Relaxed point defects in CuCd2GaSe4 (I-42m)

Each is one defect in a periodic cell, named by the atoms that it adds and removes. Nearby atoms may have rearranged, and its site needn't be the most stable one. Unless it was free, the lattice is the bulk crystal's, which may come from another functional.

One interstitial Br atom (BrCd12Cu6Ga6Se24, charge -1), loosely relaxed in r2SCAN+rVV10:
49
Lattice="2.9007 -8.702 -5.893 2.9007 8.702 -5.893 8.702 -2.9007 5.893" pbc="T T T"
Cd 5.696 -2.849 -8.864
Cd 5.76 2.875 -8.892
Se 4.392 4.422 -7.274
Se 7.06 -4.38 -7.212
Se 7.446 1.655 -7.244
Se 4.722 -1.088 -7.127
Se 9.623 -1.852 -6.993
Ga 5.64 -5.864 -5.984
Ga 11.254 -0.341 -5.963
Cu 2.997 2.951 -5.978
Ga 6.065 0.31 -5.807
Cu 8.26 -3.114 -5.594
Cu 3.42 -2.419 -5.568
Se 7.119 -7.256 -4.74
Se 12.993 -1.457 -4.668
Se 10.21 1.443 -4.669
Se 4.376 -4.353 -4.551
Se 10.101 -4.381 -4.61
Se 4.442 1.623 -4.558
Se 7.312 4.494 -4.587
Se 4.338 7.287 -4.601
Se 7.192 -1.327 -4.385
Cd 8.799 -6.01 -3.013
Cd 11.684 -3.031 -2.984
Cd 2.999 0.099 -2.963
Cd 5.916 -8.767 -2.896
Cd 5.85 -3.01 -2.86
Cd 8.817 0.071 -2.894
Cd 5.855 3.093 -2.904
Se 9.077 -8.548 -2.268
Br 11.334 -6.302 -1.739
Se 7.463 -4.451 -1.379
Se 10.321 -1.448 -1.389
Se 1.315 1.413 -1.407
Se 10.088 4.405 -1.435
Se 4.362 -1.458 -1.35
Se 7.242 1.496 -1.342
Ga 8.858 -2.911 -0.149
Cu 5.796 0.012 -0.066
Ga 8.686 2.959 -0.073
Cu 11.542 5.747 -0.052
Cu 5.904 -5.635 0.027
Ga 2.895 -2.843 -0.013
Se 7.333 -1.553 1.037
Se 10.21 1.498 1.123
Se 10.244 -4.272 1.308
Cd 8.73 -0.019 2.725
Cd 8.725 -5.741 2.869
Cd 5.728 -2.596 2.995

One interstitial Br atom (BrCd12Cu6Ga6Se24, charge +1), relaxed in r2SCAN+rVV10:
49
Lattice="2.9007 -8.702 -5.893 2.9007 8.702 -5.893 8.702 -2.9007 5.893" pbc="T T T"
Cd 5.832 -2.867 -8.814
Se 6.106 0.319 -7.804
Se 7.267 -4.33 -7.205
Se 10.042 -1.421 -7.203
Se 4.425 4.268 -7.174
Se 4.155 -1.635 -7.105
Ga 5.811 -5.774 -5.918
Cu 8.673 -2.911 -5.881
Ga 11.513 0.018 -5.944
Cu 2.932 2.945 -5.827
Ga 5.563 -0.226 -5.579
Se 7.308 -7.208 -4.676
Se 12.944 -1.457 -4.7
Se 4.345 7.18 -4.706
Se 4.382 -4.295 -4.623
Se 10.174 -4.314 -4.601
Se 7.27 -1.48 -4.503
Se 4.316 1.466 -4.476
Se 10.184 1.459 -4.526
Se 7.271 4.385 -4.517
Cd 5.912 -8.817 -3.177
Cd 2.765 -5.731 -3.145
Cd 8.707 -5.764 -2.996
Cd 5.818 -2.953 -2.871
Cd 11.595 -2.884 -2.919
Cd 8.727 0.015 -2.892
Cd 5.855 2.899 -2.893
Cd 11.656 2.867 -2.866
Cd 2.901 0.007 -2.8
Br 5.121 -6.514 -1.633
Se 10.076 -7.275 -1.351
Se 7.466 -4.208 -1.268
Se 4.409 -1.467 -1.26
Se 10.243 -1.379 -1.258
Se 7.289 1.453 -1.269
Se 10.156 4.342 -1.313
Se 1.418 1.484 -1.249
Ga 2.956 -2.943 -0.028
Cu 5.862 -0.009 0.01
Ga 8.718 2.922 0.016
Cu 11.572 5.789 -0.017
Cu 11.378 -5.954 0.134
Ga 8.827 -2.782 0.089
Cu 6.165 -5.431 0.294
Se 10.175 1.499 1.326
Se 10.179 -4.313 1.4
Se 7.284 -1.423 1.353
Cd 5.813 -2.842 3.01
Cd 8.747 0.038 2.952

One interstitial Br atom (BrCd12Cu6Ga6Se24, atomic moments summing to 0.8 μB), loosely relaxed in r2SCAN+rVV10:
49
Lattice="2.9007 -8.702 -5.893 2.9007 8.702 -5.893 8.702 -2.9007 5.893" pbc="T T T"
Cd 5.765 -2.837 -8.91
Se 7.111 -4.383 -7.265
Se 4.659 -1.174 -7.179
Se 7.408 1.607 -7.234
Se 4.398 4.412 -7.249
Se 9.72 -1.811 -7.016
Ga 5.676 -5.826 -5.99
Cu 2.993 2.946 -5.959
Ga 11.29 -0.298 -5.851
Ga 6.014 0.231 -5.842
Cu 8.338 -3.134 -5.652
Cu 3.387 -2.444 -5.589
Se 7.133 -7.257 -4.755
Se 10.138 -4.37 -4.613
Se 4.396 -4.345 -4.554
Se 13.027 -1.452 -4.636
Se 10.189 1.466 -4.634
Se 4.436 1.572 -4.584
Se 7.315 4.487 -4.597
Se 4.372 7.308 -4.624
Se 7.245 -1.355 -4.459
Cd 8.697 -5.941 -3.056
Cd 2.882 -5.802 -2.98
Cd 11.655 -2.976 -2.974
Cd 2.97 0.114 -2.953
Cd 5.876 3.04 -2.96
Cd 5.891 -8.736 -2.91
Cd 5.863 -2.963 -2.879
Cd 8.793 0.068 -2.886
Se 9.016 -8.536 -2.19
Br 11.136 -6.387 -1.646
Se 7.412 -4.432 -1.359
Se 4.366 -1.436 -1.367
Se 10.288 -1.438 -1.36
Se 1.322 1.46 -1.392
Se 10.127 4.408 -1.408
Se 7.246 1.502 -1.335
Ga 8.839 -2.918 -0.126
Cu 5.802 0.01 -0.078
Ga 8.71 2.955 -0.079
Cu 5.868 -5.67 0.016
Ga 2.917 -2.84 -0.029
Cu 11.567 5.771 -0.049
Se 7.324 -1.524 1.065
Se 10.214 1.51 1.152
Se 10.229 -4.275 1.322
Cd 8.743 -0.018 2.718
Cd 8.742 -5.755 2.897
Cd 5.785 -2.657 2.972
